Relaxed structures: Pnma FeB(110) on R-3m PdCoO2(01-12)

2 cells of FeB(110) on 3 of PdCoO2(01-12), with [1-10] along [01-1-1]; the film is strained by +3.9% and −1.2% in the plane and −1.5% along its normal. The learned potential PET-MAD placed the film on the substrate, for up to three pairs of terminations. DFT then relaxed up to 6 Å on each side of the interface, with the rest of the substrate held and the rest of the film rigid, and the same atoms of each slab alone.

The interface (36 B, 15 Co, 36 Fe, 30 O and 15 Pd atoms), relaxed in r2SCAN+rVV10:
132
Lattice="0 6.133 0 -8.4511 0 0 0 0 36" pbc="T T F"
O -7.042 2.368 6.546
O -4.225 2.368 6.546
O -1.408 2.368 6.546
Pd -7.04 0.484 7.117
Pd -4.223 0.484 7.117
Pd -1.406 0.484 7.117
Co -8.45 3.41 7.089
Co -5.633 3.41 7.089
Co -2.816 3.41 7.089
O -7.041 4.635 7.533
O -4.224 4.635 7.533
O -1.407 4.635 7.533
O -5.633 3.045 8.892
O -2.816 3.045 8.892
O 0.001 3.045 8.892
Pd -8.45 1.116 9.423
Pd -5.633 1.116 9.423
Pd -2.816 1.116 9.423
Co -7.043 4.186 9.395
Co -4.226 4.186 9.395
Co -1.409 4.186 9.395
O -5.633 5.323 9.932
O -2.816 5.323 9.932
O 0.001 5.323 9.932
O -7.041 3.7 11.228
O -4.224 3.7 11.228
O -1.407 3.7 11.228
Pd -7.043 1.773 11.756
Pd -4.226 1.773 11.756
Pd -1.409 1.773 11.756
Co -5.634 4.839 11.756
Co -2.817 4.839 11.756
Co 0 4.839 11.756
O -7.046 5.982 12.285
O -4.226 5.982 12.27
O -1.406 5.982 12.283
O -0.001 4.346 13.587
O -5.64 4.352 13.575
O -2.812 4.354 13.577
Pd -5.648 2.422 14.079
Pd -2.805 2.426 14.092
Pd -0.002 2.421 14.122
Co -7.05 5.493 14.111
Co -4.227 5.5 14.084
Co -1.403 5.494 14.107
O -5.646 0.503 14.589
O -2.809 0.503 14.598
O -0.001 0.505 14.657
O -4.231 4.995 15.901
O -1.416 4.986 15.944
O -7.039 4.983 15.954
Pd -4.233 3.096 16.406
Pd -7.022 3.091 16.54
Co -0.012 6.044 16.539
Co -5.61 6.095 16.468
Co -2.85 6.096 16.463
Pd -1.415 3.112 16.568
O -4.227 1.166 16.83
O -7.013 1.106 17.137
O -1.469 1.114 17.094
B -6.367 0.457 18.283
B -1.922 0.509 18.306
Fe -4.231 1.102 18.691
Fe -8.377 1.153 18.79
Fe -5.192 4.859 18.97
Fe -0.902 4.863 19.035
B -2.985 5.498 19.067
B -7.273 5.478 19.248
B -5.205 2.842 19.464
B -0.985 2.854 19.486
Fe -3.098 3.503 19.839
Fe -7.315 3.47 19.884
Fe -2.127 1.162 20.237
Fe -6.273 1.146 20.255
B -4.224 1.845 20.596
B -0.014 1.852 20.633
B -2.158 5.217 20.71
B -6.369 5.201 20.754
Fe -8.402 5.899 21.149
Fe -4.178 5.886 21.112
Fe -5.192 3.537 21.517
Fe -0.982 3.543 21.525
B -7.28 4.191 21.876
B -3.052 4.202 21.859
B -5.154 1.478 22.053
B -0.948 1.482 22.061
Fe -7.318 2.151 22.432
Fe -3.101 2.158 22.431
Fe -6.286 5.902 22.78
Fe -2.062 5.903 22.764
B -4.224 0.443 23.136
B -0.007 0.451 23.149
B -6.326 3.856 23.337
B -2.1 3.856 23.337
Fe -8.42 4.54 23.701
Fe -4.194 4.54 23.701
Fe -5.2 2.153 24.061
Fe -0.974 2.153 24.061
B -7.294 2.837 24.424
B -3.068 2.837 24.424
B -5.181 0.112 24.605
B -0.956 0.112 24.605
Fe -7.313 0.797 24.968
Fe -3.087 0.797 24.968
Fe -6.307 4.542 25.328
Fe -2.082 4.542 25.328
B -8.439 5.227 25.692
B -4.213 5.227 25.692
B -6.326 2.501 25.873
B -2.1 2.501 25.873
Fe -8.42 3.186 26.236
Fe -4.194 3.186 26.236
Fe -5.2 0.798 26.596
Fe -0.974 0.798 26.596
B -7.294 1.483 26.959
B -3.068 1.483 26.959
B -5.181 4.891 27.14
B -0.956 4.891 27.14
Fe -7.313 5.575 27.503
Fe -3.087 5.575 27.503
Fe -6.307 3.188 27.864
Fe -2.082 3.188 27.864
B -8.439 3.873 28.227
B -4.213 3.873 28.227
B -6.326 1.147 28.408
B -2.1 1.147 28.408
Fe -8.42 1.832 28.771
Fe -4.194 1.832 28.771
Fe -5.2 5.577 29.131
Fe -0.974 5.577 29.131
B -7.294 0.129 29.494
B -3.068 0.129 29.494

The strained slab of Pnma FeB(110) alone (36 B and 36 Fe atoms), relaxed in r2SCAN+rVV10:
72
Lattice="0 6.133 0 -8.4511 0 0 0 0 25.6" pbc="T T F"
B -6.183 0.371 7.261
B -1.958 0.371 7.261
Fe -8.429 1.03 7.603
Fe -4.203 1.03 7.603
Fe -5.158 4.887 8.047
Fe -0.932 4.887 8.047
B -7.266 5.449 8.027
B -3.04 5.449 8.027
B -5.174 2.848 8.374
B -0.949 2.848 8.374
Fe -7.326 3.471 8.796
Fe -3.1 3.471 8.796
Fe -6.324 1.157 9.166
Fe -2.098 1.157 9.166
B -4.231 1.833 9.507
B -0.005 1.833 9.507
B -6.372 5.194 9.668
B -2.147 5.194 9.668
Fe -8.381 5.888 10.063
Fe -4.155 5.888 10.063
Fe -5.204 3.517 10.449
Fe -0.978 3.517 10.449
B -7.283 4.183 10.795
B -3.057 4.183 10.795
B -5.165 1.464 10.968
B -0.939 1.464 10.968
Fe -7.322 2.138 11.348
Fe -3.097 2.138 11.348
Fe -6.282 5.892 11.696
Fe -2.057 5.892 11.696
B -8.449 0.437 12.065
B -4.224 0.437 12.065
B -6.323 3.842 12.257
B -2.098 3.842 12.257
Fe -8.417 4.526 12.62
Fe -4.192 4.526 12.62
Fe -5.197 2.139 12.98
Fe -0.972 2.139 12.98
B -7.291 2.824 13.343
B -3.066 2.824 13.343
B -5.178 0.098 13.524
B -0.953 0.098 13.524
Fe -7.31 0.783 13.888
Fe -3.084 0.783 13.888
Fe -6.305 4.528 14.248
Fe -2.079 4.528 14.248
B -8.436 5.213 14.611
B -4.211 5.213 14.611
B -6.323 2.487 14.792
B -2.098 2.487 14.792
Fe -8.417 3.172 15.155
Fe -4.192 3.172 15.155
Fe -5.197 0.784 15.515
Fe -0.972 0.784 15.515
B -7.291 1.469 15.879
B -3.066 1.469 15.879
B -5.178 4.877 16.059
B -0.953 4.877 16.059
Fe -7.31 5.561 16.423
Fe -3.084 5.561 16.423
Fe -6.305 3.174 16.783
Fe -2.079 3.174 16.783
B -8.436 3.859 17.146
B -4.211 3.859 17.146
B -6.323 1.133 17.327
B -2.098 1.133 17.327
Fe -8.417 1.818 17.69
Fe -4.192 1.818 17.69
Fe -5.197 5.563 18.05
Fe -0.972 5.563 18.05
B -7.291 0.115 18.414
B -3.066 0.115 18.414

The strained slab of Pnma FeB(110) alone (36 B and 36 Fe atoms), relaxed in r2SCAN+rVV10:
72
Lattice="0 6.133 0 -8.4511 0 0 0 0 25.6" pbc="T T F"
Fe -5.88 4.591 7.414
Fe -1.654 4.591 7.414
B -7.997 3.961 7.605
B -3.771 3.961 7.605
B -5.979 0.456 7.782
B -1.754 0.456 7.782
Fe -8.058 5.947 8.185
Fe -3.833 5.947 8.185
Fe -7.092 2.187 8.524
Fe -2.866 2.187 8.524
B -5.01 1.529 8.7
B -0.784 1.529 8.7
B -7.078 4.21 9.071
B -2.853 4.21 9.071
Fe -4.918 3.546 9.397
Fe -0.692 3.546 9.397
Fe -5.918 5.897 9.841
Fe -1.693 5.897 9.841
B -8.012 5.236 10.166
B -3.786 5.236 10.166
B -5.87 1.823 10.294
B -1.644 1.823 10.294
Fe -8.064 1.158 10.673
Fe -3.838 1.158 10.673
Fe -7.021 3.512 11.062
Fe -2.795 3.512 11.062
B -4.968 2.836 11.427
B -0.742 2.836 11.427
B -7.08 5.578 11.618
B -2.854 5.578 11.618
Fe -4.911 4.888 11.98
Fe -0.685 4.888 11.98
Fe -5.935 1.149 12.346
Fe -1.709 1.149 12.346
B -8.029 0.464 12.71
B -3.803 0.464 12.71
B -5.916 3.189 12.891
B -1.69 3.189 12.891
Fe -8.048 2.505 13.254
Fe -3.822 2.505 13.254
Fe -7.042 4.892 13.614
Fe -2.817 4.892 13.614
B -4.948 4.208 13.977
B -0.723 4.208 13.977
B -7.061 0.8 14.158
B -2.835 0.8 14.158
Fe -4.929 0.115 14.521
Fe -0.704 0.115 14.521
Fe -5.935 2.503 14.881
Fe -1.709 2.503 14.881
B -8.029 1.818 15.245
B -3.803 1.818 15.245
B -5.916 4.544 15.426
B -1.69 4.544 15.426
Fe -8.048 3.859 15.789
Fe -3.822 3.859 15.789
Fe -7.042 0.114 16.149
Fe -2.817 0.114 16.149
B -4.948 5.562 16.512
B -0.723 5.562 16.512
B -7.061 2.154 16.693
B -2.835 2.154 16.693
Fe -4.929 1.47 17.056
Fe -0.704 1.47 17.056
Fe -5.935 3.857 17.417
Fe -1.709 3.857 17.417
B -8.029 3.172 17.78
B -3.803 3.172 17.78
B -5.916 5.898 17.961
B -1.69 5.898 17.961
Fe -8.048 5.213 18.324
Fe -3.822 5.213 18.324
